Relaxed point defects in Ba3Ho2O6 (I4/mmm)

Each is one defect in a periodic cell, named by the atoms that it adds and removes. Nearby atoms may have rearranged, and its site needn't be the most stable one. Unless it was free, the lattice is the bulk crystal's, which may come from another functional.

W in place of one Ho atom (Ba15Ho9O30W, charge +2, atomic moments summing to 0.7 μB), loosely relaxed in r2SCAN:
55
Lattice="8.7069 -4.3534 0 -4.3534 -8.7069 0 -2.1767 -2.1767 -10.7203" pbc="T T T"
Ba -2.164 -10.887 -10.694
Ba 2.223 -10.84 -10.666
Ba 2.189 -6.572 -10.662
Ba 6.532 -6.514 -10.661
Ba -2.17 -6.559 -10.633
O -4.352 -10.896 -9.114
O 0.029 -10.875 -9.109
O -2.172 -8.716 -9.025
O 4.378 -6.494 -8.98
O -2.158 -4.359 -9.002
O 2.184 -4.374 -8.953
O 2.203 -13.057 -8.918
O 2.161 -8.685 -8.907
O 4.364 -10.903 -8.805
O -0.009 -6.539 -8.796
Ho 0.018 -13.028 -8.573
Ho 4.361 -8.692 -8.611
Ho -4.333 -8.755 -8.525
Ho -0.018 -8.735 -8.509
Ho 0.007 -4.335 -8.542
Ba 2.138 -10.899 -6.796
Ba -2.18 -6.451 -6.819
Ba 2.267 -6.535 -6.83
Ba 6.505 -6.549 -6.781
Ba -2.182 -10.882 -6.727
O 4.408 -8.507 -6.507
O 4.405 -4.297 -6.48
O -0.196 -4.204 -6.463
O -4.249 -8.964 -6.446
O -0.023 -8.958 -6.419
O 2.42 -10.989 -4.217
O -2.344 -6.472 -4.212
O 2.088 -6.316 -4.232
O 2.112 -2.435 -4.172
O 6.242 -6.533 -4.022
Ba 0.075 -4.395 -3.951
Ba 0.005 -8.7 -3.861
Ba 4.343 -8.737 -3.941
Ba -4.299 -8.632 -3.946
Ba 4.299 -4.353 -3.933
Ho 2.221 -10.88 -2.161
Ho 2.184 -6.508 -2.161
W 6.543 -6.529 -2.173
Ho -2.193 -6.535 -2.144
Ho 2.197 -2.217 -2.127
O -2.209 -8.714 -1.97
O 2.197 -8.714 -1.976
O 4.523 -6.52 -1.985
O 0.016 -10.934 -1.913
O 6.554 -4.632 -1.903
O -2.169 -4.083 -1.908
O -0.273 -2.192 -1.91
O -0.01 -6.505 -1.847
O 4.365 -10.862 -1.627
O 2.16 -4.357 -1.582

W in place of one Ho atom (Ba15Ho9O30W, charge +3), loosely relaxed in HSE06:
55
Lattice="8.7069 -4.3534 0 -4.3534 -8.7069 0 -2.1767 -2.1767 -10.7203" pbc="T T T"
Ba -2.17 -10.89 -10.653
Ba -6.512 -10.862 -10.642
Ba 2.184 -10.908 -10.604
Ba -2.152 -6.552 -10.602
Ba 2.149 -6.512 -10.597
O -4.357 -10.89 -9.062
O 0.018 -10.892 -9.038
O -2.157 -8.714 -9.025
O 2.168 -8.695 -8.987
O 4.37 -6.51 -9.014
O -2.176 -4.354 -9.02
O 2.198 -13.076 -8.891
O 4.357 -10.895 -8.872
O 2.172 -4.364 -8.915
O -0.007 -6.537 -8.829
Ho 4.349 -8.696 -8.582
Ho 0.006 -13.05 -8.542
Ho -4.322 -8.732 -8.53
Ho 0 -8.729 -8.511
Ho -0.006 -4.342 -8.532
Ba 6.529 -6.537 -6.867
Ba -2.203 -10.858 -6.754
Ba 2.127 -10.918 -6.791
Ba 2.248 -6.565 -6.795
Ba -2.159 -6.469 -6.801
O -4.228 -8.904 -6.458
O 4.36 -8.526 -6.499
O -0.199 -4.251 -6.461
O 4.442 -4.336 -6.461
O 0.019 -8.866 -6.421
O 2.402 -10.95 -4.203
O -2.382 -6.45 -4.207
O 2.208 -6.317 -4.199
O 2.141 -2.419 -4.177
O 6.509 -6.535 -4.079
Ba 4.29 -8.813 -3.981
Ba -4.281 -8.604 -3.973
Ba 0.101 -4.41 -3.971
Ba 4.242 -4.294 -3.96
Ba 0.008 -8.72 -3.858
W 6.526 -6.53 -2.297
Ho 2.213 -10.871 -2.152
Ho -2.199 -6.545 -2.156
Ho 2.154 -6.506 -2.145
Ho 2.196 -2.209 -2.133
O -2.213 -8.711 -1.965
O 0.011 -10.919 -1.901
O 2.222 -8.706 -1.936
O -0.006 -6.497 -1.906
O 4.673 -6.523 -1.884
O 6.536 -4.676 -1.893
O -2.182 -4.029 -1.876
O -0.321 -2.185 -1.909
O 4.361 -10.875 -1.634
O 2.177 -4.358 -1.603

W in place of one Ho atom (Ba15Ho9O30W, charge +2, atomic moments summing to 0.8 μB), loosely relaxed in HSE06:
55
Lattice="8.7069 -4.3534 0 -4.3534 -8.7069 0 -2.1767 -2.1767 -10.7203" pbc="T T T"
Ba -2.162 -10.882 -10.691
Ba 2.2 -10.852 -10.663
Ba 2.176 -6.566 -10.658
Ba 2.192 -15.22 -10.644
Ba -2.152 -6.561 -10.629
O -4.344 -10.893 -9.1
O 0.023 -10.884 -9.094
O -2.166 -8.714 -9.005
O 4.372 -6.5 -9.002
O -2.164 -4.363 -9.019
O 2.203 -13.063 -8.902
O 2.168 -8.691 -8.925
O 2.176 -4.373 -8.927
O 4.361 -10.9 -8.826
O -0.007 -6.541 -8.779
Ho 0.016 -13.038 -8.562
Ho 4.364 -8.689 -8.583
Ho -4.332 -8.75 -8.516
Ho -0.01 -8.739 -8.5
Ho -0.004 -4.333 -8.533
Ba 2.138 -10.9 -6.792
Ba 6.503 -6.552 -6.787
Ba 2.272 -6.543 -6.836
Ba -2.187 -6.444 -6.818
Ba -2.182 -10.875 -6.723
O 4.414 -8.519 -6.494
O 4.408 -4.315 -6.476
O -0.2 -4.203 -6.458
O -4.267 -8.95 -6.441
O -0.012 -8.95 -6.416
O 2.413 -10.998 -4.218
O -2.324 -6.469 -4.219
O 2.077 -6.334 -4.245
O 2.114 -2.419 -4.178
Ba -4.29 -8.627 -3.952
O 6.226 -6.529 -4.046
Ba 0.079 -4.398 -3.954
Ba 0.005 -8.695 -3.867
Ba 4.355 -8.724 -3.94
Ba 4.305 -4.363 -3.936
Ho 2.224 -10.869 -2.171
Ho -2.191 -6.543 -2.16
Ho 2.18 -6.506 -2.179
W 6.543 -6.526 -2.205
Ho 2.206 -2.217 -2.14
O -2.209 -8.716 -1.965
O 2.194 -8.71 -1.982
O 4.503 -6.517 -2.009
O 0.025 -10.94 -1.906
O 6.556 -4.649 -1.882
O -2.169 -4.062 -1.884
O -0.272 -2.187 -1.915
O -0.018 -6.498 -1.844
O 4.368 -10.863 -1.634
O 2.162 -4.355 -1.599

W in place of one Ho atom (Ba15Ho9O30W, charge +1), loosely relaxed in HSE06:
55
Lattice="8.7069 -4.3534 0 -4.3534 -8.7069 0 -2.1767 -2.1767 -10.7203" pbc="T T T"
Ba -2.166 -10.873 -10.691
Ba 2.239 -10.786 -10.703
Ba 2.233 -6.633 -10.7
Ba -2.18 -6.548 -10.622
Ba 6.521 -6.517 -10.632
O -4.348 -10.894 -9.112
O 0.032 -10.868 -9.136
O -2.176 -8.712 -8.98
O 2.178 -4.382 -9.012
O 2.189 -13.061 -8.854
O 2.154 -8.683 -8.865
O 4.37 -6.485 -8.947
O -2.146 -4.353 -8.939
O 4.361 -10.908 -8.806
O -0.019 -6.543 -8.712
Ho 0.002 -13.014 -8.573
Ho 4.365 -8.69 -8.637
Ho -4.346 -8.762 -8.516
Ho -0.025 -8.746 -8.484
Ho 0.016 -4.329 -8.53
Ba 2.277 -6.526 -6.85
Ba 2.156 -10.883 -6.809
Ba -2.215 -6.448 -6.837
Ba -2.192 -10.891 -6.698
Ba 6.479 -6.575 -6.739
O 4.422 -8.544 -6.518
O 4.278 -4.293 -6.485
O -0.134 -4.127 -6.459
O -0.03 -9.036 -6.413
O -4.256 -8.926 -6.444
O 1.948 -6.381 -4.262
O 2.422 -11.044 -4.249
O -2.222 -6.534 -4.229
O 1.979 -2.337 -4.158
O 6.079 -6.515 -4.031
Ba 0.055 -4.38 -3.952
Ba -4.296 -8.68 -3.947
Ba 4.387 -8.654 -3.921
Ba -0.006 -8.647 -3.892
Ba 4.369 -4.398 -3.916
Ho 2.231 -10.868 -2.208
Ho -2.19 -6.541 -2.16
Ho 2.165 -6.503 -2.195
W 6.583 -6.523 -2.131
Ho 2.206 -2.213 -2.126
O 0.027 -10.951 -1.958
O 2.172 -8.709 -2.008
O 4.421 -6.516 -2.029
O -2.147 -4.095 -1.972
O -2.212 -8.717 -1.91
O 6.578 -4.615 -1.934
O -0.036 -6.496 -1.755
O -0.264 -2.186 -1.742
O 4.37 -10.844 -1.639
O 2.147 -4.35 -1.601

W in place of one Ho atom (Ba15Ho9O30W, atomic moments summing to 1.1 μB), loosely relaxed in HSE06:
55
Lattice="8.7069 -4.3534 0 -4.3534 -8.7069 0 -2.1767 -2.1767 -10.7203" pbc="T T T"
Ba -2.169 -10.879 -10.709
Ba -2.225 -6.546 -10.652
Ba 6.492 -6.523 -10.659
O -4.351 -10.902 -9.121
O 0.026 -10.862 -9.141
O -2.189 -8.713 -8.982
O -2.143 -4.366 -8.955
O 2.182 -4.379 -8.99
O 2.186 -13.057 -8.892
O 2.15 -8.678 -8.852
O 4.368 -6.478 -8.895
O 4.357 -10.921 -8.784
Ho 4.369 -8.694 -8.663
O -0.024 -6.544 -8.685
Ho 0.01 -13.003 -8.572
Ho -4.362 -8.777 -8.524
Ho -0.03 -8.743 -8.499
Ho 0.009 -4.334 -8.54
Ba -2.236 -6.468 -6.853
Ba 2.278 -6.53 -6.869
Ba 2.176 -10.854 -6.828
Ba -2.202 -10.895 -6.695
Ba 6.469 -6.588 -6.728
O -4.293 -8.941 -6.451
O 4.432 -8.571 -6.522
O 4.299 -4.256 -6.484
O -0.132 -4.124 -6.466
O -0.044 -9.03 -6.428
O 2.402 -10.964 -4.289
O -2.187 -6.609 -4.27
O 1.989 -6.385 -4.27
O 1.942 -2.321 -4.164
O 6.166 -6.511 -4.074
Ba -4.364 -8.724 -3.927
Ba -0.006 -8.649 -3.9
Ba 4.42 -8.635 -3.915
Ba -0.008 -4.353 -3.941
Ba 4.436 -4.421 -3.915
Ho 2.234 -10.878 -2.234
Ho -2.194 -6.537 -2.196
Ho 2.165 -6.498 -2.199
W 6.576 -6.529 -2.064
O -2.152 -4.219 -2.056
Ho 2.205 -2.216 -2.132
O 0.016 -10.922 -1.976
O 2.187 -8.689 -1.978
O 4.454 -6.512 -1.993
O 6.576 -4.493 -2.017
O -2.231 -8.738 -1.879
O -0.025 -6.523 -1.774
O 4.371 -10.852 -1.687
O -0.273 -2.193 -1.746
O 2.145 -4.35 -1.59
Ba 4.436 -8.613 -0.02
Ba 4.457 -4.462 -0.014

W in place of one Ho atom (Ba15Ho9O30W, charge -1, atomic moments summing to 1.8 μB), relaxed in HSE06:
55
Lattice="8.7069 -4.3534 0 -4.3534 -8.7069 0 -2.1767 -2.1767 -10.7203" pbc="T T T"
Ba 2.209 -10.847 -10.696
Ba 2.214 -6.579 -10.695
Ba 6.495 -6.561 -10.711
Ba -2.208 -6.505 -10.693
O -4.351 -10.91 -9.078
O -0.001 -10.858 -9.081
O -2.183 -8.71 -9.082
O 2.2 -4.36 -9.109
O 4.348 -10.933 -8.86
O 2.121 -8.697 -8.856
O -2.13 -4.373 -8.855
O 2.183 -13.06 -8.824
Ho 4.345 -8.705 -8.774
O 0.002 -6.545 -8.826
O 4.358 -6.479 -8.846
Ho -0.004 -13.001 -8.551
Ho -4.33 -8.753 -8.552
Ho 0.052 -4.364 -8.557
Ho -0.043 -8.721 -8.498
Ba 6.502 -6.61 -6.941
Ba 2.282 -10.774 -6.81
Ba -2.315 -6.47 -6.824
Ba 2.278 -6.538 -6.829
Ba -2.173 -10.93 -6.697
O 4.342 -8.742 -6.571
O -4.159 -8.749 -6.482
O 4.143 -4.281 -6.48
O 0.111 -4.206 -6.488
O -0.033 -8.907 -6.413
O 6.48 -6.521 -4.441
O 2.252 -11.095 -4.267
O 2.351 -6.563 -4.27
O -2.198 -6.281 -4.271
O -2.413 -10.915 -4.21
Ba 4.542 -8.481 -3.971
Ba -4.537 -8.942 -3.946
Ba -0.002 -8.709 -3.864
Ba 4.564 -4.523 -3.94
Ba -0.195 -4.173 -3.929
Ho 2.229 -10.89 -2.21
Ho -2.216 -6.513 -2.215
Ho 2.182 -6.504 -2.213
Ho 2.173 -2.214 -2.172
O 0.018 -10.9 -1.955
O -2.19 -8.707 -1.922
O 2.189 -8.702 -1.905
O -0.013 -6.51 -1.916
O 4.497 -6.518 -1.859
O 6.543 -4.503 -1.849
O -2.188 -4.2 -1.847
O -0.152 -2.188 -1.836
W 6.525 -6.531 -1.7
O 2.182 -4.362 -1.667
O 4.36 -10.884 -1.643
Ba 0.01 -8.702 -0.017

W in place of one Ho atom (Ba15Ho9O30W, charge -2, atomic moments summing to 1.3 μB), loosely relaxed in HSE06:
55
Lattice="8.7069 -4.3534 0 -4.3534 -8.7069 0 -2.1767 -2.1767 -10.7203" pbc="T T T"
Ba -2.213 -10.916 -10.713
Ba 2.208 -10.853 -10.682
Ba -2.169 -6.46 -10.691
Ba 2.165 -6.546 -10.687
Ba -2.15 -2.252 -10.706
O -0.007 -10.874 -9.105
O -2.177 -8.7 -9.098
O 2.228 -4.37 -9.014
O -4.338 -10.872 -8.941
O 4.352 -10.904 -8.87
O 2.102 -8.689 -8.867
O 2.208 -13.044 -8.812
Ho 4.325 -8.689 -8.78
O 4.364 -6.472 -8.841
O -0.004 -6.569 -8.738
O -2.164 -4.367 -8.75
Ho 0.046 -4.368 -8.611
Ho 0.021 -13.001 -8.531
Ho -0.056 -8.751 -8.488
Ho -4.307 -8.715 -8.53
Ba 6.534 -6.611 -6.968
Ba 2.3 -10.761 -6.782
Ba 2.256 -6.522 -6.845
Ba -2.297 -6.416 -6.827
Ba -2.208 -10.973 -6.694
O 4.279 -8.752 -6.569
O -4.14 -8.664 -6.461
O 4.163 -4.271 -6.46
O 0.112 -4.21 -6.489
O -0.02 -8.975 -6.404
O 6.455 -6.524 -4.474
O 2.269 -11.126 -4.254
O 2.368 -6.62 -4.284
O -2.202 -6.203 -4.277
O -2.472 -10.894 -4.208
Ba 4.562 -8.46 -3.988
Ba -4.518 -8.958 -3.937
Ba -0.02 -8.758 -3.852
Ba 4.56 -4.526 -3.921
Ba -0.179 -4.149 -3.928
Ho 2.247 -10.91 -2.199
Ho -2.206 -6.49 -2.225
Ho 2.174 -6.539 -2.226
Ho 2.179 -2.222 -2.123
O 0.03 -10.914 -1.991
O -2.179 -8.679 -2.013
O 2.183 -8.735 -1.891
O -0.012 -6.523 -1.925
O -0.186 -2.186 -1.871
O 4.482 -6.526 -1.834
O 6.532 -4.502 -1.817
O 2.189 -4.398 -1.792
O -2.192 -4.193 -1.824
W 6.514 -6.526 -1.669
O 4.376 -10.897 -1.625

W in place of one Ho atom (Ba15Ho9O30W, charge -3, atomic moments summing to 2.8 μB), loosely relaxed in HSE06:
55
Lattice="8.7069 -4.3534 0 -4.3534 -8.7069 0 -2.1767 -2.1767 -10.7203" pbc="T T T"
Ba 2.141 -15.194 -10.713
Ba -2.174 -10.875 -10.711
Ba 2.217 -10.925 -10.689
Ba -2.234 -6.552 -10.675
Ba 2.245 -6.527 -10.689
O 0.003 -10.831 -8.984
O -2.133 -8.721 -8.964
O 2.148 -4.34 -9.02
O -4.354 -10.927 -8.888
O 2.145 -8.695 -8.853
O 0.006 -6.554 -8.882
O 4.349 -10.912 -8.786
O -2.152 -4.368 -8.832
Ho 4.34 -8.715 -8.728
O 4.348 -6.5 -8.711
O 2.18 -13.053 -8.642
Ho -0.022 -12.996 -8.6
Ho -4.313 -8.741 -8.578
Ho -0.002 -8.702 -8.462
Ho 0.016 -4.396 -8.535
Ba 6.502 -6.578 -6.974
Ba 2.266 -10.827 -6.803
Ba -2.313 -6.516 -6.778
Ba 2.286 -6.478 -6.796
Ba -2.196 -10.935 -6.733
O 4.339 -8.81 -6.525
O -4.115 -8.669 -6.452
O 0.132 -4.353 -6.458
O 4.073 -4.258 -6.481
O 0.01 -8.827 -6.369
O 6.492 -6.519 -4.489
O 2.143 -11.159 -4.274
O 2.469 -6.535 -4.265
O -2.108 -6.256 -4.257
O 1.856 -2.226 -4.233
Ba 4.599 -4.523 -3.972
Ba -4.523 -8.884 -3.926
Ba 4.549 -8.528 -3.941
Ba -0.235 -4.182 -3.932
Ba 0.001 -8.698 -3.831
Ho 2.194 -10.886 -2.162
Ho 2.23 -6.491 -2.21
Ho 2.136 -2.227 -2.187
Ho -2.187 -6.528 -2.149
O -0.042 -10.883 -2.01
O -2.197 -8.728 -1.98
O 2.189 -8.688 -1.963
O 0.053 -6.525 -1.976
O 4.357 -10.893 -1.916
O 6.549 -4.518 -1.891
O -2.19 -4.19 -1.882
O 4.51 -6.522 -1.834
O -0.159 -2.186 -1.821
W 6.531 -6.529 -1.683
O 2.183 -4.36 -1.659

Ce in place of one Ba atom (Ba14CeHo10O30, charge +2), loosely relaxed in r2SCAN:
55
Lattice="8.7069 -4.3534 0 -4.3534 -8.7069 0 -2.1767 -2.1767 -10.7203" pbc="T T T"
Ba -2.155 -10.9 -10.714
Ce 6.52 -6.538 -10.71
O 2.181 -13.246 -9.276
O -4.536 -10.892 -9.252
O -2.184 -4.167 -9.281
O 4.52 -6.514 -9.238
O 0.105 -10.904 -8.934
O 4.36 -10.875 -8.879
O -2.191 -8.813 -8.874
O 2.21 -8.602 -8.905
O -0.101 -6.513 -8.879
O 2.168 -4.352 -8.853
Ho 0.035 -13.078 -8.619
Ho -4.38 -8.739 -8.644
Ho 4.392 -8.659 -8.613
Ho -0.05 -4.326 -8.608
Ho 0.015 -8.718 -8.535
Ba -2.169 -10.86 -6.788
Ba 2.201 -10.885 -6.776
Ba -2.201 -6.572 -6.783
Ba 2.161 -6.52 -6.827
Ba 6.544 -6.503 -6.738
O -4.476 -8.83 -6.565
O 4.499 -8.562 -6.514
O 4.496 -4.429 -6.521
O -0.18 -4.251 -6.513
O 0.039 -8.771 -6.446
O 2.147 -6.476 -4.276
O 2.33 -10.985 -4.201
O -2.31 -10.787 -4.204
O -2.302 -6.7 -4.211
O 6.624 -6.373 -4.156
Ba -4.368 -8.726 -3.989
Ba 0.022 -8.715 -3.898
Ba 4.381 -8.665 -3.932
Ba 4.357 -4.365 -3.94
Ba -0.019 -4.349 -3.937
Ho 2.167 -6.515 -2.186
Ho 2.227 -10.903 -2.106
Ho -2.207 -6.574 -2.118
Ho 6.559 -6.489 -2.073
Ho 2.147 -2.154 -2.107
O -2.178 -4.358 -1.872
O 0.009 -10.875 -1.845
O 2.279 -8.719 -1.846
O -0.027 -6.628 -1.8
O 4.369 -6.421 -1.831
O 2.079 -4.326 -1.797
O 4.369 -11.064 -1.464
O 6.721 -4.337 -1.457
O 0.001 -1.996 -1.479
O -2.366 -8.716 -1.45
Ba 4.36 -8.687 -0.007
Ba -0.003 -4.362 -0.004
Ba 4.342 -4.333 -0.005

Ce in place of one Ba atom (Ba14CeHo10O30, atomic moments summing to 1.5 μB), loosely relaxed in r2SCAN:
55
Lattice="8.7069 -4.3534 0 -4.3534 -8.7069 0 -2.1767 -2.1767 -10.7203" pbc="T T T"
Ba 2.126 -10.855 -10.712
Ba 2.127 -6.576 -10.714
Ce 6.512 -6.551 -10.718
O -4.485 -10.877 -9.201
O 4.452 -6.548 -9.159
O -2.183 -4.252 -9.193
O 2.142 -13.149 -9.119
O -2.225 -8.782 -8.856
O 2.151 -4.364 -8.889
O 0.048 -10.938 -8.818
O 4.344 -10.88 -8.842
O 2.216 -8.656 -8.8
O -0.082 -6.496 -8.801
Ho -0.006 -13.12 -8.575
Ho -4.408 -8.735 -8.623
Ho -0.007 -8.719 -8.596
Ho 4.398 -8.68 -8.558
Ho -0.044 -4.31 -8.589
Ba 2.139 -10.903 -6.827
Ba -2.173 -10.825 -6.813
Ba -2.173 -6.591 -6.812
Ba 2.135 -6.546 -6.823
Ba 6.537 -6.523 -6.729
O -4.437 -8.864 -6.54
O 4.514 -8.556 -6.462
O 4.429 -4.511 -6.477
O -0.144 -4.224 -6.492
O -0.038 -8.744 -6.443
O 2.059 -6.454 -4.275
O 2.302 -11.066 -4.247
O -2.274 -10.809 -4.239
O -2.354 -6.649 -4.236
O 6.669 -6.415 -4.184
Ba -4.372 -8.742 -3.984
Ba 0.01 -8.682 -3.887
Ba 4.363 -8.691 -3.894
Ba 0.033 -4.372 -3.918
Ba 4.327 -4.409 -3.905
Ho 2.201 -10.95 -2.147
Ho -2.24 -6.569 -2.136
Ho 2.156 -6.533 -2.126
Ho 6.576 -6.524 -2.105
Ho 2.162 -2.147 -2.138
O 2.244 -8.76 -1.95
O -0.062 -6.598 -1.872
O 4.381 -6.472 -1.933
O 2.113 -4.32 -1.854
O 0.009 -10.902 -1.84
O -2.199 -4.368 -1.833
O -2.277 -8.711 -1.601
O 0.019 -2.082 -1.565
O 4.334 -10.998 -1.518
O 6.636 -4.381 -1.542
Ba 0.032 -8.688 -0.011
Ba 0.028 -4.402 -0.002

Ce in place of one Ba atom (Ba14CeHo10O30, charge -2), loosely relaxed in r2SCAN:
55
Lattice="8.7069 -4.3534 0 -4.3534 -8.7069 0 -2.1767 -2.1767 -10.7203" pbc="T T T"
Ba -2.155 -10.875 -10.718
Ba 2.151 -10.808 -10.651
Ba -2.154 -6.523 -10.716
O -4.599 -10.817 -9.249
O 4.637 -6.439 -9.218
O -2.139 -4.238 -9.18
O -2.211 -8.725 -8.953
O 2.171 -4.329 -8.931
O 0.004 -10.88 -8.8
O 2.206 -8.591 -8.681
O -0.075 -6.464 -8.712
O 4.423 -10.828 -8.605
Ho -4.377 -8.714 -8.571
Ho -0.036 -8.679 -8.597
Ho 4.416 -8.621 -8.638
Ho -0.002 -4.278 -8.628
Ho 0.011 -13.06 -8.528
O 2.173 -12.846 -8.502
Ba 2.192 -10.756 -6.863
Ba -2.13 -10.842 -6.763
Ba -2.172 -6.59 -6.809
Ba 2.144 -6.485 -6.792
Ba 6.575 -6.489 -6.772
O -4.131 -8.984 -6.51
O 4.521 -8.35 -6.494
O -0.113 -4.138 -6.506
O -0.159 -8.76 -6.435
O 4.138 -4.531 -6.433
O 1.801 -6.591 -4.279
O 2.479 -10.998 -4.226
O -2.186 -10.812 -4.218
O -2.441 -6.633 -4.199
O 6.687 -6.316 -4.227
Ba -4.328 -8.803 -4
Ba -0.02 -8.667 -3.887
Ba 4.391 -8.676 -3.949
Ba 0.013 -4.374 -3.908
Ba 4.415 -4.359 -3.897
Ho 2.287 -10.92 -2.112
Ho -2.276 -6.575 -2.085
Ho 2.127 -6.544 -2.14
O 4.341 -6.452 -2.138
Ho 6.54 -6.533 -2.1
Ho 2.234 -2.183 -2.119
O -2.227 -4.374 -2
O 2.112 -4.352 -1.969
O 0.092 -10.907 -1.922
O 2.29 -8.744 -1.911
O -0.109 -6.605 -1.847
O -2.306 -8.741 -1.687
O 6.708 -4.365 -1.658
O 0.04 -2.087 -1.662
O 4.356 -11.043 -1.237
Ce -0.034 -0.232 -0.112
Ba 4.361 -4.372 -0.007

Ce in place of one Ba atom (Ba14CeHo10O30, charge -1, atomic moments summing to 1 μB), relaxed in r2SCAN:
55
Lattice="8.7069 -4.3534 0 -4.3534 -8.7069 0 -2.1767 -2.1767 -10.7203" pbc="T T T"
Ba 2.162 -10.76 -10.674
Ba -2.177 -6.542 -10.717
O -4.553 -10.828 -9.254
O 4.583 -6.443 -9.199
O -2.135 -4.255 -9.197
O -2.211 -8.724 -8.984
O 2.151 -4.34 -9.011
O 0.009 -10.883 -8.84
O -0.076 -6.461 -8.778
O 4.419 -10.846 -8.66
O 2.208 -8.603 -8.676
Ho -4.376 -8.724 -8.561
Ho -0.031 -8.676 -8.603
Ho 4.425 -8.624 -8.631
Ho -0.014 -4.283 -8.601
Ho -0.006 -13.059 -8.533
O 2.166 -12.868 -8.499
Ba 2.2 -10.759 -6.86
Ba -2.129 -10.835 -6.763
Ba -2.174 -6.601 -6.802
Ba 2.166 -6.502 -6.797
Ba 6.555 -6.502 -6.77
O -4.113 -8.962 -6.506
O 4.52 -8.396 -6.49
O -0.11 -4.16 -6.503
O -0.164 -8.746 -6.447
O 4.096 -4.515 -6.443
O 1.817 -6.558 -4.276
O 2.468 -10.984 -4.218
O -2.206 -10.839 -4.22
O -2.429 -6.618 -4.2
O 6.681 -6.331 -4.223
Ba -4.337 -8.791 -3.992
Ba -0.007 -8.653 -3.889
Ba 4.392 -8.687 -3.945
Ba 0.014 -4.373 -3.912
Ba 4.416 -4.374 -3.899
Ho 2.274 -10.914 -2.111
Ho -2.265 -6.577 -2.097
Ho 2.138 -6.535 -2.143
Ho 6.555 -6.531 -2.098
O 4.35 -6.446 -2.138
Ho 2.222 -2.182 -2.143
O 0.076 -10.912 -1.891
O 2.284 -8.739 -1.882
O -2.219 -4.381 -1.942
O 2.115 -4.341 -1.879
O -0.097 -6.597 -1.839
O -2.281 -8.746 -1.662
O 6.68 -4.359 -1.646
O 0.047 -2.092 -1.645
O 4.36 -11.007 -1.241
Ce -0.026 -0.164 -0.091
Ba 0.047 -8.668 -0.004
Ba 4.376 -4.426 -0.008

Ce in place of one Ba atom (Ba14CeHo10O30, charge +1, atomic moments summing to 0.9 μB), relaxed in r2SCAN:
55
Lattice="8.7069 -4.3534 0 -4.3534 -8.7069 0 -2.1767 -2.1767 -10.7203" pbc="T T T"
Ba 2.18 -10.825 -10.68
Ba -2.185 -6.539 -10.716
Ba 2.186 -6.506 -10.717
O -4.561 -10.831 -9.268
O 4.555 -6.446 -9.206
O -2.186 -4.247 -9.229
O -2.158 -8.732 -9.082
O 0.029 -10.864 -8.961
O 2.135 -4.319 -9.008
O 2.201 -8.614 -8.891
O 4.395 -10.833 -8.775
O -0.057 -6.491 -8.841
Ho 0.007 -13.033 -8.551
Ho -4.335 -8.713 -8.577
Ho 4.396 -8.616 -8.602
Ho -0.046 -4.306 -8.62
O 2.19 -12.926 -8.456
Ho -0.018 -8.688 -8.532
Ba -2.155 -10.891 -6.756
Ba 2.225 -10.795 -6.841
Ba -2.184 -6.578 -6.78
Ba 2.179 -6.455 -6.81
Ba 6.543 -6.495 -6.78
O -4.02 -8.872 -6.52
O 4.449 -8.433 -6.519
O 4.085 -4.452 -6.467
O -0.145 -4.212 -6.523
O -0.105 -8.762 -6.429
O 2.519 -10.919 -4.204
O -2.447 -6.507 -4.19
O 2.077 -6.491 -4.247
O 6.57 -6.346 -4.219
O 2.013 -2.328 -4.211
Ba -4.319 -8.755 -4.004
Ba 4.378 -8.708 -3.967
Ba 0.009 -4.355 -3.943
Ba 4.336 -4.394 -3.914
Ba 0.033 -8.701 -3.839
Ho 2.161 -6.535 -2.155
Ho 2.268 -10.917 -2.109
Ho -2.234 -6.547 -2.099
Ho 6.538 -6.512 -2.138
Ho 2.177 -2.217 -2.141
O 0.056 -10.908 -1.971
O -0.05 -6.598 -1.886
O -2.278 -8.746 -1.766
O 2.252 -8.729 -1.793
O 4.36 -6.478 -1.803
O -2.204 -4.349 -1.788
O 2.142 -4.373 -1.69
O 6.668 -4.368 -1.595
O 0.003 -2.081 -1.608
O 4.376 -11.024 -1.237
Ce 0 -0.127 -0.095
Ba 0.002 -8.705 -0.005

Ce in place of one Ba atom (Ba14CeHo10O30, charge +2), loosely relaxed in HSE06:
55
Lattice="8.7069 -4.3534 0 -4.3534 -8.7069 0 -2.1767 -2.1767 -10.7203" pbc="T T T"
Ce -6.529 -10.882 -10.718
Ba -2.172 -10.894 -10.715
O 2.176 -13.266 -9.285
O -4.555 -10.892 -9.261
O -2.185 -4.142 -9.303
O 4.543 -6.518 -9.247
O 0.096 -10.909 -8.935
O 4.356 -10.876 -8.878
O -2.195 -8.813 -8.873
O 2.211 -8.607 -8.899
O -0.103 -6.512 -8.871
O 2.165 -4.354 -8.851
Ho 0.035 -13.083 -8.618
Ho -4.386 -8.743 -8.644
Ho 4.395 -8.659 -8.611
Ho -0.055 -4.322 -8.606
Ho 0.012 -8.72 -8.532
Ba -2.168 -10.859 -6.783
Ba 2.198 -10.886 -6.767
Ba -2.206 -6.573 -6.78
Ba 2.155 -6.519 -6.821
Ba 6.543 -6.502 -6.725
O -4.479 -8.837 -6.569
O 0.044 -8.778 -6.45
O 4.499 -8.553 -6.519
O 4.496 -4.428 -6.525
O -0.19 -4.252 -6.517
O 2.142 -6.466 -4.274
O 2.341 -10.987 -4.196
O -2.311 -10.788 -4.202
O -2.302 -6.711 -4.207
O 6.63 -6.368 -4.148
Ba -4.367 -8.725 -3.994
Ba 0.028 -8.715 -3.907
Ba 4.386 -8.661 -3.939
Ba -0.017 -4.351 -3.943
Ba 4.357 -4.367 -3.947
Ho 2.168 -6.511 -2.19
Ho 2.232 -10.907 -2.106
Ho -2.212 -6.577 -2.118
Ho 6.564 -6.488 -2.072
Ho 2.146 -2.147 -2.109
O 2.281 -8.719 -1.855
O -2.178 -4.358 -1.87
O 0.013 -10.877 -1.85
O -0.029 -6.625 -1.805
O 4.372 -6.421 -1.835
O 2.086 -4.321 -1.796
O 0.004 -1.978 -1.468
O 4.367 -11.076 -1.45
O -2.377 -8.714 -1.443
O 6.742 -4.339 -1.436
Ba 4.351 -8.699 -0.006
Ba 0.002 -4.351 -0.004
Ba 4.356 -4.343 -0.002
